Relaxed point defects in Sn3GeO8 (Immm)

Each is one defect in a periodic cell, named by the atoms that it adds and removes. Nearby atoms may have rearranged, and its site needn't be the most stable one. Unless it was free, the lattice is the bulk crystal's, which may come from another functional.

One interstitial Fe atom (FeGe8O64Sn24, charge +2, atomic moments summing to 3.9 μB), loosely relaxed in r2SCAN:
97
Lattice="6.2383 6.609 -6.6272 6.2383 6.609 6.6272 6.2383 -6.609 -6.6272" pbc="T T T"
Sn 10.92 0.003 -9.958
O 12.472 1.348 -9.954
O 9.349 -1.276 -9.923
Sn 9.354 3.277 -9.919
Ge 12.489 3.266 -9.923
Sn 9.321 -3.249 -9.83
O 13.958 3.242 -8.678
O 11.029 3.336 -8.687
O 7.938 0.048 -7.911
O 10.819 0.009 -7.885
O 6.262 -2.028 -6.651
O 9.353 -1.963 -6.664
O 6.309 4.636 -6.668
O 15.54 4.687 -6.675
O 6.235 -4.604 -6.595
Sn 7.81 -3.333 -6.599
Ge 9.38 -0.001 -6.635
O 9.373 1.956 -6.609
O 12.474 1.993 -6.598
Sn 7.8 3.261 -6.606
Sn 10.927 3.318 -6.614
Sn 14.038 3.268 -6.601
O 9.343 4.642 -6.635
O 12.503 4.6 -6.63
Ge 9.351 6.6 -6.597
Sn 12.501 6.598 -6.599
O 6.141 1.993 -6.521
O 7.895 0.002 -5.42
O 10.819 -0.033 -5.393
O 7.9 6.61 -5.387
O 10.816 6.573 -5.379
O 14.164 6.619 -5.396
O 17.065 6.568 -5.405
Fe 4.687 1.653 -4.974
O 7.685 -3.313 -4.551
O 11.03 3.339 -4.554
O 4.785 -3.262 -4.542
O 7.68 3.32 -4.538
O 13.954 3.304 -4.528
O 4.787 3.513 -4.54
O 3.232 1.313 -3.426
O 6.16 1.334 -3.421
O 15.614 7.91 -3.352
Sn 9.348 -3.293 -3.348
O 6.31 -1.38 -3.272
O 9.347 -1.295 -3.317
Sn 7.813 0.038 -3.346
Sn 10.922 -0.013 -3.333
O 9.377 1.313 -3.349
O 12.478 1.349 -3.338
Sn 9.373 3.312 -3.309
Ge 12.469 3.307 -3.312
O 6.269 5.305 -3.259
O 9.349 5.312 -3.289
O 12.497 5.269 -3.283
Sn 7.822 6.65 -3.329
Sn 10.92 6.599 -3.336
Sn 14.04 6.638 -3.348
O 9.385 7.926 -3.337
O 12.47 7.958 -3.338
Sn 4.693 -0.22 -3.154
Ge 6.278 3.417 -3.246
O 4.799 3.309 -2.057
O 7.702 3.26 -2.057
O 11.031 3.296 -2.062
O 13.913 9.85 -2.053
O 11.031 9.92 -2.132
O 13.911 3.257 -2.036
O 10.821 -0.031 -1.26
O 1.698 0.064 -1.267
O 7.891 0.064 -1.269
O 10.812 6.606 -1.262
O 7.909 6.655 -1.262
O 4.581 -0.005 -1.188
Sn 10.918 10.135 -0.166
O 9.342 4.61 -0.062
Ge 9.333 6.498 -0.074
Sn 12.528 6.555 -0.117
Ge 9.36 0.039 -0.025
Sn 12.496 0.028 -0.028
O 3.141 1.957 0.018
O 6.226 1.989 0.018
O 9.377 1.957 0.007
Sn 4.691 3.316 0.016
Sn 7.79 3.265 0.01
Sn 10.929 3.303 0.012
O 6.262 4.602 -0.03
Sn 6.237 6.602 -0.01
O 9.451 8.58 0.101
O 10.824 6.402 1.221
O 7.931 6.595 1.218
O 4.795 3.341 2.059
O 7.711 3.304 2.068
Ge 6.26 3.315 3.277
O 6.269 5.273 3.316
O 9.303 5.278 3.349
Sn 7.812 6.653 3.286

One interstitial Fe atom (FeGe8O64Sn24, charge +4, atomic moments summing to 3.9 μB), loosely relaxed in r2SCAN:
97
Lattice="6.2383 6.609 -6.6272 6.2383 6.609 6.6272 6.2383 -6.609 -6.6272" pbc="T T T"
Sn 10.917 0.009 -9.973
O 12.471 1.337 -9.946
Ge 12.494 3.239 -9.909
Sn 9.347 3.255 -9.902
Sn 9.285 -3.249 -9.783
O 13.979 3.218 -8.658
O 11.028 3.37 -8.68
O 10.819 0.019 -7.9
O 7.958 0.069 -7.932
O 9.352 -1.955 -6.691
O 15.507 4.707 -6.673
O 6.24 -4.592 -6.582
Sn 7.808 -3.319 -6.58
O 6.246 -2.01 -6.616
Ge 9.392 0.007 -6.646
Sn 12.464 0.007 -6.649
O 9.368 1.964 -6.604
O 12.477 2.004 -6.589
Sn 7.811 3.274 -6.59
Sn 10.925 3.33 -6.601
Sn 14.023 3.291 -6.581
O 6.327 4.648 -6.633
O 12.495 4.617 -6.623
O 9.342 4.655 -6.632
Ge 9.348 6.617 -6.58
Sn 12.503 6.615 -6.577
O 7.891 0.015 -5.437
O 10.819 -0.034 -5.403
O 7.895 6.622 -5.396
O 10.812 6.575 -5.371
O 14.171 6.631 -5.406
O 17.065 6.562 -5.422
Fe 4.687 1.652 -4.973
O 4.765 3.394 -4.608
O 4.784 -3.256 -4.524
O 7.679 -3.326 -4.541
O 7.666 3.29 -4.522
O 11.031 3.339 -4.544
O 13.959 3.29 -4.511
O 3.32 1.312 -3.515
O 6.058 1.307 -3.542
Sn 9.347 -3.309 -3.37
Sn 7.829 0.015 -3.367
O 9.373 1.302 -3.358
Sn 14.04 6.624 -3.367
O 15.609 7.897 -3.364
O 6.343 -1.4 -3.275
O 9.355 -1.312 -3.324
Sn 10.924 -0.024 -3.346
O 12.482 1.341 -3.344
Sn 9.385 3.299 -3.298
Ge 12.458 3.298 -3.301
O 6.256 5.293 -3.305
O 9.34 5.302 -3.265
O 12.497 5.261 -3.256
O 15.603 5.315 -3.331
Sn 7.822 6.65 -3.348
Sn 10.918 6.586 -3.333
O 9.391 7.913 -3.33
O 12.468 7.942 -3.33
Ge 6.317 3.443 -3.211
Sn 4.702 -0.335 -3.072
O 11.032 9.884 -2.156
O 4.811 3.301 -2.101
O 7.714 3.232 -2.043
O 13.891 3.236 -2.015
O 11.03 3.287 -2.047
O 13.894 9.832 -2.032
O 10.822 -0.064 -1.267
O 1.717 0.083 -1.287
O 7.87 0.087 -1.289
O 7.898 6.682 -1.277
O 4.58 0.031 -1.164
O 10.8 6.614 -1.219
Sn 12.564 6.554 -0.164
Sn 10.909 10.249 -0.247
O 6.271 4.613 -0.055
Ge 9.295 6.472 -0.11
Ge 9.355 0.067 -0.039
Sn 12.502 0.05 -0.044
O 3.143 1.974 0.01
O 6.221 2.002 0.011
O 9.378 1.969 -0.001
Sn 4.694 3.329 0.013
Sn 7.789 3.265 0.028
Sn 10.932 3.296 0.027
O 9.355 4.622 -0.015
O 9.554 8.606 0.222
O 12.291 8.602 0.195
O 7.946 6.624 1.202
O 10.847 6.52 1.288
O 4.799 3.34 2.051
O 7.716 3.293 2.076
Ge 6.264 3.299 3.26
O 6.27 5.26 3.312
O 9.284 5.266 3.314
Sn 7.802 6.641 3.271

One interstitial Fe atom (FeGe8O64Sn24), loosely relaxed in r2SCAN:
97
Lattice="6.2383 6.609 -6.6272 6.2383 6.609 6.6272 6.2383 -6.609 -6.6272" pbc="T T T"
Sn 10.911 0.009 -9.957
Sn 9.34 -3.266 -9.896
O 9.334 1.282 -9.91
O 12.502 1.316 -9.872
Ge 12.496 3.212 -9.883
Sn 9.33 3.259 -9.849
O 11.021 3.302 -8.667
O 13.925 3.382 -8.675
O 7.908 -0.066 -7.898
O 10.812 -0.004 -7.886
O 6.316 -4.641 -6.676
O 9.34 1.955 -6.654
O 12.496 2.011 -6.656
Sn 7.788 -3.246 -6.582
O 9.367 -1.943 -6.599
Ge 9.368 0.005 -6.632
Sn 12.464 0.013 -6.638
O 6.259 2.031 -6.647
Sn 7.808 3.339 -6.596
Sn 10.916 3.292 -6.603
Sn 14.019 3.354 -6.606
O 6.225 4.605 -6.579
O 12.449 4.625 -6.587
O 9.377 4.664 -6.59
O 15.609 4.659 -6.608
Ge 9.348 6.622 -6.597
Sn 12.489 6.627 -6.599
Ge 15.586 6.568 -6.645
O 6.072 -1.982 -6.413
O 7.887 -0.002 -5.407
O 10.814 0.044 -5.384
O 7.89 6.613 -5.382
O 14.147 6.599 -5.386
O 10.813 6.667 -5.371
O 17.064 6.664 -5.399
Fe 4.677 -1.648 -4.965
O 11.019 3.256 -4.558
O 4.776 -3.508 -4.548
O 7.693 -3.328 -4.533
O 4.768 3.257 -4.53
O 7.684 3.321 -4.544
O 13.942 3.308 -4.547
O 6.085 -1.374 -3.513
O 15.607 5.315 -3.351
O 9.371 -1.312 -3.346
Sn 7.793 -0.049 -3.349
Sn 10.914 0.025 -3.329
O 9.329 1.297 -3.303
O 12.501 1.349 -3.287
O 6.316 1.4 -3.255
Sn 9.344 3.295 -3.331
Ge 12.484 3.3 -3.332
Ge 6.245 3.353 -3.284
O 6.222 5.263 -3.322
O 9.382 5.297 -3.344
O 12.455 5.258 -3.341
Sn 7.812 6.569 -3.322
Sn 10.914 6.628 -3.326
Sn 14.026 6.583 -3.334
O 9.336 7.911 -3.272
O 12.491 7.966 -3.274
Sn 9.366 9.908 -3.289
Ge 12.463 9.915 -3.298
Sn 4.687 0.247 -3.178
O 11.017 3.309 -2.1
O 4.78 3.286 -2.042
O 7.728 3.399 -2.025
O 13.897 3.406 -2.025
O 11.021 9.927 -2.043
O 13.922 9.987 -2.031
O 1.697 -0.093 -1.277
O 7.866 -0.086 -1.277
O 10.813 0.03 -1.259
O 7.905 6.538 -1.253
O 10.811 6.618 -1.263
O 4.576 0.006 -1.202
Sn 10.908 3.063 -0.124
Sn 12.501 6.66 -0.081
O 9.328 8.605 -0.058
O 9.276 1.913 -0.046
O 3.092 1.965 -0.015
O 6.264 2.017 0.001
Sn 4.679 3.287 0.027
Sn 7.8 3.363 0.047
O 6.222 4.625 0.045
Ge 9.336 6.709 -0.048
Sn 10.918 9.912 0.029
O 9.507 4.686 0.212
O 7.9 6.641 1.231
O 10.815 6.821 1.245
O 4.777 3.268 2.083
O 7.706 3.314 2.105
O 9.521 5.294 3.111
O 6.226 5.255 3.296
Sn 7.803 6.56 3.28
O 9.278 7.952 3.375
Sn 6.254 6.578 6.595

One interstitial Fe atom (FeGe8O64Sn24, charge +3, atomic moments summing to 4.8 μB), loosely relaxed in r2SCAN:
97
Lattice="6.2383 6.609 -6.6272 6.2383 6.609 6.6272 6.2383 -6.609 -6.6272" pbc="T T T"
Sn 10.918 0.004 -9.966
O 9.35 -1.278 -9.926
O 12.47 1.343 -9.948
Ge 12.496 3.246 -9.916
Sn 9.346 3.259 -9.914
Sn 9.309 -3.244 -9.821
O 13.974 3.218 -8.668
O 11.026 3.356 -8.685
O 10.82 0.017 -7.891
O 7.94 0.069 -7.914
O 9.353 -1.957 -6.679
O 6.335 4.655 -6.661
O 15.507 4.716 -6.682
O 6.237 -4.595 -6.591
Sn 7.814 -3.329 -6.596
O 6.262 -2.026 -6.648
Ge 9.385 0.004 -6.641
Sn 12.473 0 -6.643
O 9.37 1.961 -6.605
O 12.476 1.998 -6.595
Sn 7.8 3.261 -6.601
Sn 10.928 3.325 -6.607
Sn 14.035 3.275 -6.594
O 9.338 4.645 -6.63
O 12.503 4.606 -6.628
Ge 9.351 6.606 -6.588
Sn 12.499 6.604 -6.586
O 7.892 0.01 -5.425
O 10.819 -0.032 -5.398
O 7.901 6.624 -5.388
O 10.813 6.571 -5.373
O 14.163 6.634 -5.397
O 17.065 6.563 -5.414
Fe 4.687 1.653 -4.974
O 7.686 -3.328 -4.55
O 4.776 3.495 -4.582
O 4.784 -3.257 -4.533
O 7.667 3.302 -4.533
O 11.03 3.338 -4.549
O 13.957 3.296 -4.522
O 3.297 1.304 -3.486
O 6.088 1.29 -3.501
Sn 9.35 -3.298 -3.361
Sn 7.815 0.03 -3.353
O 9.374 1.307 -3.353
Sn 14.035 6.634 -3.351
O 15.612 7.9 -3.356
O 6.342 -1.41 -3.264
O 9.348 -1.3 -3.319
Sn 10.923 -0.02 -3.34
O 12.48 1.345 -3.342
Sn 9.376 3.305 -3.304
Ge 12.464 3.302 -3.306
O 6.271 5.313 -3.272
O 9.342 5.306 -3.275
O 12.497 5.263 -3.268
Sn 10.919 6.589 -3.33
Sn 7.827 6.659 -3.332
O 9.395 7.922 -3.33
O 12.463 7.95 -3.331
Ge 6.287 3.45 -3.243
Sn 4.699 -0.325 -3.11
O 7.695 3.237 -2.06
O 4.807 3.307 -2.086
O 11.03 3.289 -2.055
O 11.032 9.915 -2.142
O 13.91 3.237 -2.033
O 13.902 9.832 -2.044
O 10.823 -0.05 -1.262
O 1.71 0.083 -1.276
O 7.876 0.088 -1.279
O 7.916 6.677 -1.259
O 4.579 0 -1.177
O 10.805 6.607 -1.234
Sn 10.912 10.242 -0.21
Ge 9.324 6.464 -0.077
Sn 12.541 6.549 -0.127
Sn 12.503 0.047 -0.033
Ge 9.353 0.059 -0.031
O 3.149 1.965 0.012
O 6.216 1.993 0.01
O 9.379 1.963 0.001
Sn 4.694 3.327 0.009
Sn 7.784 3.255 0.012
Sn 10.932 3.302 0.019
O 6.27 4.609 -0.045
O 9.34 4.602 -0.048
O 9.524 8.625 0.182
O 12.314 8.611 0.167
O 7.945 6.613 1.213
O 10.836 6.42 1.263
O 4.798 3.343 2.053
O 7.71 3.291 2.068
Ge 6.261 3.309 3.267
O 6.274 5.27 3.31
O 9.277 5.26 3.342
Sn 7.812 6.654 3.282

One interstitial Ni atom (Ge8NiO64Sn24, charge +2, atomic moments summing to 1.9 μB), loosely relaxed in r2SCAN:
97
Lattice="6.2383 6.609 -6.6272 6.2383 6.609 6.6272 6.2383 -6.609 -6.6272" pbc="T T T"
Sn 10.92 -0.001 -9.96
Sn 9.333 -3.258 -9.859
O 9.347 -1.28 -9.924
O 12.472 1.345 -9.945
Sn 9.35 3.268 -9.917
Ge 12.492 3.26 -9.922
O 13.966 3.238 -8.675
O 11.029 3.341 -8.687
O 10.818 0.006 -7.887
O 7.924 0.052 -7.899
O 6.264 -2.023 -6.65
O 9.354 -1.959 -6.656
O 6.319 4.648 -6.671
O 15.532 4.696 -6.673
O 6.237 -4.598 -6.607
Sn 7.813 -3.328 -6.609
Ge 9.378 0.001 -6.638
O 9.369 1.958 -6.616
O 12.477 1.994 -6.607
Sn 7.794 3.26 -6.605
Sn 10.928 3.321 -6.612
Sn 14.044 3.265 -6.601
O 9.34 4.64 -6.627
O 12.507 4.598 -6.623
Ge 9.354 6.601 -6.597
Sn 12.499 6.598 -6.595
O 6.102 2.004 -6.482
O 7.896 0.014 -5.413
O 10.819 -0.022 -5.395
O 7.903 6.622 -5.387
O 10.816 6.58 -5.375
O 14.163 6.63 -5.393
O 17.065 6.575 -5.408
Ni 4.687 1.653 -4.974
O 7.686 -3.324 -4.554
O 11.031 3.327 -4.552
O 4.786 3.511 -4.566
O 4.785 -3.27 -4.54
O 7.681 3.31 -4.542
O 13.954 3.292 -4.534
O 3.271 1.302 -3.465
O 6.119 1.324 -3.465
Sn 9.351 -3.292 -3.352
O 6.318 -1.39 -3.273
O 9.343 -1.293 -3.324
Sn 7.807 0.041 -3.346
Sn 10.921 -0.015 -3.335
O 9.374 1.312 -3.34
O 12.48 1.347 -3.331
Sn 9.373 3.311 -3.306
Ge 12.472 3.304 -3.309
Ge 6.269 3.412 -3.268
O 6.271 5.304 -3.27
O 9.348 5.31 -3.293
O 12.496 5.264 -3.291
Sn 10.92 6.596 -3.326
Sn 14.036 6.633 -3.338
Sn 7.823 6.65 -3.324
O 9.388 7.925 -3.326
O 15.612 7.903 -3.341
O 12.467 7.955 -3.33
Sn 4.692 -0.247 -3.159
O 4.799 3.312 -2.072
O 7.692 3.252 -2.067
O 11.032 3.3 -2.061
O 11.03 9.931 -2.129
O 13.926 3.253 -2.048
O 13.907 9.843 -2.049
O 10.821 -0.035 -1.26
O 1.705 0.071 -1.271
O 7.883 0.068 -1.272
O 7.92 6.663 -1.253
O 4.581 -0.017 -1.191
O 10.812 6.602 -1.248
Sn 10.92 10.161 -0.161
O 9.34 4.611 -0.051
Ge 9.342 6.503 -0.052
Sn 12.517 6.564 -0.088
Ge 9.357 0.046 -0.026
Sn 12.5 0.038 -0.03
O 3.145 1.96 0.01
O 6.223 1.989 0.007
O 9.378 1.961 -0.003
Sn 4.692 3.318 0.007
Sn 7.787 3.264 0.004
Sn 10.93 3.308 0.013
O 6.264 4.605 -0.028
Sn 6.238 6.604 -0.014
O 9.493 8.59 0.146
O 10.825 6.404 1.246
O 7.93 6.605 1.222
O 4.795 3.335 2.055
O 7.709 3.293 2.067
Ge 6.257 3.314 3.277
O 6.272 5.274 3.308
Sn 7.817 6.655 3.285
O 9.293 5.267 3.351

One interstitial Ni atom (Ge8NiO64Sn24, charge +4), loosely relaxed in r2SCAN:
97
Lattice="6.2383 6.609 -6.6272 6.2383 6.609 6.6272 6.2383 -6.609 -6.6272" pbc="T T T"
O 12.476 1.354 -9.965
Sn 10.903 0.049 -9.892
Sn 9.365 3.279 -9.918
O 9.404 -1.344 -9.849
O 11.031 3.269 -8.71
O 13.924 3.268 -8.71
O 7.906 0.053 -7.875
O 10.819 0.054 -7.846
O 9.343 -1.94 -6.713
Sn 10.91 3.278 -6.653
Sn 14.042 3.278 -6.653
Sn 7.801 3.351 -6.668
O 12.476 4.564 -6.701
O 9.396 4.724 -6.715
O 15.557 4.723 -6.718
Sn 6.237 -6.577 -6.621
O 6.238 -4.591 -6.606
Sn 7.779 -3.285 -6.647
Ge 9.365 0.035 -6.642
Sn 12.476 0.019 -6.583
O 9.336 1.989 -6.591
O 12.477 2.001 -6.591
O 6.238 4.642 -6.627
O 6.238 2.043 -6.539
Ge 9.251 6.661 -6.518
Ge 15.697 6.662 -6.523
Sn 12.477 6.478 -6.381
O 10.792 -0.051 -5.366
O 7.911 -0.03 -5.431
O 10.745 6.59 -5.388
O 14.207 6.586 -5.388
O 7.857 6.601 -5.324
O 17.092 6.6 -5.327
O 4.759 -3.287 -4.575
O 7.718 -3.287 -4.575
O 11.022 3.317 -4.588
O 13.931 3.317 -4.587
O 4.747 3.41 -4.573
O 7.728 3.409 -4.574
O 6.241 1.329 -3.494
Ge 6.238 3.539 -3.528
O 6.24 -1.391 -3.377
Sn 4.653 -0.123 -3.435
Sn 7.827 -0.124 -3.435
O 12.477 5.257 -3.401
O 9.385 7.897 -3.357
O 12.477 7.916 -3.392
O 15.569 7.897 -3.358
Ge 6.239 -3.335 -3.345
Sn 10.918 0.004 -3.294
O 3.161 1.272 -3.331
O 9.317 1.272 -3.332
O 12.477 1.342 -3.339
Sn 9.397 3.263 -3.342
Ge 12.476 3.282 -3.343
Sn 10.902 6.57 -3.27
Sn 14.052 6.57 -3.271
Sn 7.811 6.658 -3.263
Sn 9.351 9.888 -3.291
Ge 12.477 9.902 -3.277
O 3.097 -1.328 -3.195
O 9.383 -1.33 -3.197
O 6.238 5.322 -3.227
O 9.311 5.266 -3.222
O 11.029 3.283 -2.089
O 13.925 3.283 -2.089
O 11.03 9.861 -2.068
O 13.925 9.862 -2.068
O 4.975 3.055 -2.049
O 7.507 3.058 -2.049
Ni 6.242 1.669 -1.717
O 4.946 0.326 -1.385
O 7.541 0.322 -1.381
O 1.685 0.069 -1.214
O 10.79 0.071 -1.215
O 7.895 6.663 -1.218
O 10.808 6.663 -1.247
O 6.238 4.613 -0.058
O 9.373 4.67 -0.084
O 3.145 1.976 0.005
O 9.332 1.978 0.007
Sn 10.937 3.324 -0.019
O 12.477 4.639 -0.047
Ge 9.35 6.644 -0.014
Sn 12.477 6.646 -0.035
O 9.378 8.598 0.037
Sn 10.913 9.96 -0.04
O 6.24 2.004 0.077
Sn 4.641 3.4 0.112
Sn 7.836 3.402 0.112
O 10.806 6.58 1.197
O 7.923 6.557 1.261
O 4.792 3.335 2.106
O 7.686 3.336 2.107
Sn 7.797 6.613 3.335
Sn 9.317 9.872 3.285
O 6.238 5.267 3.379

One interstitial Ni atom (Ge8NiO64Sn24), loosely relaxed in r2SCAN:
97
Lattice="6.2383 6.609 -6.6272 6.2383 6.609 6.6272 6.2383 -6.609 -6.6272" pbc="T T T"
Sn 10.912 0.005 -9.961
O 9.358 1.306 -9.938
O 12.46 1.36 -9.901
O 11.027 3.334 -8.706
O 13.936 3.318 -8.707
O 7.892 -0.029 -7.902
O 10.825 -0.029 -7.902
O 9.358 -1.929 -6.661
Ge 9.358 -0.011 -6.659
O 9.357 1.875 -6.665
Sn 7.761 -3.23 -6.633
Sn 12.461 0.004 -6.647
O 12.5 1.988 -6.644
Sn 7.79 3.242 -6.624
Sn 10.926 3.241 -6.624
Sn 14.036 3.316 -6.634
O 9.358 4.473 -6.564
O 6.243 4.593 -6.589
O 12.472 4.593 -6.592
O 15.596 4.656 -6.629
Ge 9.358 6.949 -6.122
O 7.903 -0.017 -5.41
O 10.813 -0.015 -5.409
O 14.153 6.62 -5.399
O 17.039 6.621 -5.399
O 7.78 6.694 -5.287
O 10.937 6.694 -5.286
O 4.77 -3.305 -4.576
O 7.687 -3.319 -4.572
O 4.779 3.3 -4.564
O 7.687 3.318 -4.561
O 11.028 3.318 -4.56
O 13.935 3.303 -4.563
O 6.265 -1.349 -3.444
O 9.358 -1.308 -3.353
Sn 4.736 0.055 -3.433
O 6.286 1.377 -3.404
O 12.431 1.376 -3.403
O 9.358 5.336 -3.361
O 9.358 7.904 -3.395
Ge 6.236 -3.288 -3.329
Sn 7.813 -0.002 -3.344
Sn 10.904 -0.002 -3.343
O 9.358 1.311 -3.349
Ge 6.245 3.314 -3.326
Sn 9.358 3.32 -3.342
Ge 12.47 3.314 -3.326
Sn 15.596 3.31 -3.319
O 6.228 5.264 -3.303
O 12.488 5.263 -3.3
O 15.596 5.308 -3.336
Sn 14.042 6.615 -3.335
O 12.494 7.969 -3.272
O 3.12 -1.27 -3.237
Sn 7.773 6.615 -3.243
Sn 10.943 6.614 -3.244
O 4.786 3.291 -2.07
O 7.704 3.322 -2.076
O 11.012 3.321 -2.076
O 13.931 3.29 -2.07
O 11.019 9.928 -2.08
O 13.928 9.945 -2.079
O 1.361 -0.059 -1.437
O 4.876 -0.047 -1.436
Ni 3.121 -0.649 -1.312
O 7.935 -0.007 -1.277
O 10.78 -0.007 -1.276
O 7.912 6.618 -1.238
O 10.803 6.619 -1.238
Sn 6.29 -0.009 -0.037
Ge 9.358 -0.003 -0.022
Sn 12.426 -0.009 -0.036
O 6.234 2.009 -0.013
O 9.358 1.95 -0.018
O 12.483 2.008 -0.014
Sn 7.806 3.289 -0.015
Sn 10.91 3.289 -0.015
Sn 4.717 3.379 -0.006
O 6.281 4.628 -0.015
O 12.435 4.628 -0.016
O 9.358 4.652 -0.009
Ge 9.358 6.61 -0.019
Sn 12.494 6.613 -0.022
O 9.358 8.572 -0.018
O 12.455 8.596 -0.018
Sn 10.918 9.925 -0.007
O 3.119 2.114 0.121
O 7.912 6.607 1.198
O 10.805 6.608 1.197
O 4.79 3.289 2.055
O 7.708 3.302 2.052
O 6.212 5.259 3.179
Sn 7.742 6.663 3.195
Sn 3.12 3.306 3.297
Ge 6.242 3.321 3.297
Sn 9.358 3.304 3.304
O 9.357 7.916 3.279

One interstitial Ni atom (Ge8NiO64Sn24, charge +1, atomic moments summing to 1 μB), loosely relaxed in r2SCAN:
97
Lattice="6.2383 6.609 -6.6272 6.2383 6.609 6.6272 6.2383 -6.609 -6.6272" pbc="T T T"
Sn 10.907 0.001 -9.963
O 12.46 1.355 -9.905
O 11.024 3.339 -8.708
O 13.936 3.31 -8.712
O 7.897 -0.02 -7.9
O 10.819 -0.02 -7.9
O 9.358 -1.937 -6.661
Ge 9.358 -0.005 -6.66
O 9.358 1.901 -6.662
Sn 7.756 -3.225 -6.64
Sn 12.46 0.006 -6.648
O 12.505 1.988 -6.646
Sn 7.778 3.24 -6.63
Sn 10.939 3.239 -6.63
Sn 14.038 3.32 -6.636
O 9.359 4.495 -6.579
O 6.245 4.6 -6.599
O 12.471 4.6 -6.6
O 15.596 4.655 -6.632
Ge 9.358 6.978 -6.051
O 7.907 -0.01 -5.414
O 10.809 -0.009 -5.414
O 14.155 6.62 -5.402
O 17.038 6.621 -5.402
O 7.772 6.68 -5.291
O 10.944 6.68 -5.291
O 4.771 -3.298 -4.575
O 7.688 -3.323 -4.579
O 4.778 3.289 -4.563
O 7.694 3.323 -4.571
O 11.021 3.323 -4.572
O 13.938 3.29 -4.563
O 6.268 -1.348 -3.433
O 9.358 -1.309 -3.36
Sn 4.746 0.049 -3.435
O 9.358 1.313 -3.351
O 6.288 1.375 -3.396
O 12.428 1.375 -3.397
O 9.358 5.336 -3.369
O 9.358 7.896 -3.438
Ge 6.238 -3.291 -3.333
Sn 7.817 -0.001 -3.347
Sn 10.899 0 -3.347
O 3.119 1.282 -3.286
Sn 3.119 3.299 -3.315
Ge 6.246 3.314 -3.332
Sn 9.358 3.319 -3.339
Ge 12.47 3.313 -3.332
O 6.226 5.263 -3.307
O 12.489 5.263 -3.307
O 15.596 5.301 -3.337
Sn 14.047 6.61 -3.336
O 15.596 7.914 -3.316
O 12.495 7.964 -3.277
O 3.12 -1.267 -3.204
Sn 7.77 6.609 -3.234
Sn 10.946 6.609 -3.234
O 4.788 3.29 -2.072
O 7.701 3.326 -2.084
O 11.016 3.325 -2.085
O 13.928 3.29 -2.072
O 11.019 9.919 -2.084
O 13.931 9.948 -2.081
O 1.391 -0.044 -1.417
O 4.848 -0.042 -1.417
O 7.938 -0.007 -1.281
O 10.777 -0.007 -1.28
Ni 3.12 -0.712 -1.234
O 7.914 6.623 -1.234
O 10.801 6.624 -1.235
Sn 6.302 -0.002 -0.045
Ge 9.358 -0.001 -0.024
Sn 12.414 -0.003 -0.045
O 6.234 2.012 -0.014
O 9.358 1.954 -0.021
O 12.482 2.011 -0.014
Sn 7.807 3.292 -0.019
Sn 10.908 3.292 -0.019
Sn 4.721 3.384 -0.012
O 6.283 4.631 -0.017
O 12.432 4.631 -0.018
O 9.358 4.654 -0.012
Ge 9.358 6.614 -0.016
Sn 12.494 6.615 -0.021
O 9.358 8.575 -0.016
O 12.45 8.598 -0.019
Sn 10.917 9.929 -0.009
O 3.119 2.095 0.089
O 7.914 6.609 1.2
O 10.803 6.61 1.2
O 4.789 3.285 2.049
O 7.706 3.311 2.052
O 6.209 5.26 3.193
Sn 7.732 6.658 3.192
Sn 3.12 3.305 3.296
Ge 6.24 3.317 3.295
Sn 9.358 3.3 3.293

One interstitial Ni atom (Ge8NiO64Sn24, charge +3, atomic moments summing to 1 μB), loosely relaxed in r2SCAN:
97
Lattice="6.2383 6.609 -6.6272 6.2383 6.609 6.6272 6.2383 -6.609 -6.6272" pbc="T T T"
Sn 10.918 0.006 -9.968
O 12.473 1.339 -9.943
Sn 9.348 3.263 -9.905
Ge 12.493 3.25 -9.912
Sn 9.313 -3.258 -9.825
O 13.975 3.228 -8.663
O 11.029 3.353 -8.681
O 10.818 0.011 -7.895
O 7.936 0.061 -7.915
O 9.352 -1.955 -6.67
O 6.32 4.646 -6.653
O 15.523 4.698 -6.673
O 6.239 -4.595 -6.597
Sn 7.81 -3.321 -6.594
O 6.252 -2.014 -6.626
Ge 9.384 0.005 -6.643
Sn 12.47 0.003 -6.646
O 9.368 1.961 -6.612
O 12.478 2 -6.6
Sn 7.802 3.266 -6.591
Sn 10.926 3.326 -6.604
Sn 14.034 3.278 -6.586
O 9.34 4.648 -6.629
O 12.501 4.609 -6.619
Ge 9.353 6.609 -6.59
Sn 12.5 6.608 -6.586
O 6.058 1.997 -6.433
O 7.893 0.017 -5.426
O 10.819 -0.024 -5.4
O 7.898 6.621 -5.395
O 10.814 6.579 -5.373
O 14.168 6.629 -5.401
O 17.066 6.569 -5.417
Ni 4.687 1.653 -4.974
O 4.773 3.414 -4.59
O 4.784 -3.264 -4.53
O 7.681 -3.324 -4.546
O 7.676 3.298 -4.532
O 11.03 3.33 -4.547
O 13.956 3.288 -4.521
O 3.316 1.309 -3.514
O 6.076 1.324 -3.52
Sn 9.349 -3.302 -3.361
Sn 7.816 0.027 -3.361
Sn 14.038 6.627 -3.353
O 15.609 7.9 -3.35
O 6.327 -1.392 -3.274
O 9.349 -1.303 -3.328
Sn 10.923 -0.02 -3.342
O 9.372 1.305 -3.347
O 12.482 1.344 -3.335
Sn 9.379 3.303 -3.301
Ge 12.465 3.301 -3.304
O 6.257 5.289 -3.301
O 9.344 5.304 -3.282
O 12.497 5.26 -3.277
O 15.597 5.32 -3.321
Sn 7.821 6.644 -3.337
Sn 10.919 6.591 -3.329
O 9.387 7.916 -3.328
O 12.468 7.947 -3.331
Ge 6.287 3.414 -3.245
Sn 4.698 -0.276 -3.119
O 7.699 3.241 -2.056
O 4.803 3.31 -2.083
O 11.031 3.295 -2.052
O 11.03 9.911 -2.142
O 13.913 3.245 -2.032
O 13.897 9.833 -2.035
O 10.82 -0.047 -1.266
O 1.714 0.082 -1.284
O 7.874 0.077 -1.284
O 7.912 6.674 -1.263
O 4.581 0.004 -1.178
O 10.808 6.604 -1.238
Sn 10.914 10.191 -0.201
Ge 9.325 6.501 -0.075
Sn 12.537 6.564 -0.122
Sn 12.502 0.043 -0.042
Ge 9.356 0.055 -0.034
O 3.144 1.968 0.012
O 6.225 1.998 0.009
O 9.376 1.966 -0.003
Sn 4.694 3.324 0.009
Sn 7.79 3.271 0.017
Sn 10.931 3.3 0.021
O 6.268 4.611 -0.039
O 9.354 4.626 -0.019
O 9.535 8.59 0.2
O 7.935 6.616 1.212
O 10.838 6.501 1.27
O 4.798 3.336 2.053
O 7.714 3.294 2.075
Ge 6.259 3.306 3.27
O 6.272 5.267 3.309
O 9.292 5.269 3.333
Sn 7.811 6.649 3.271
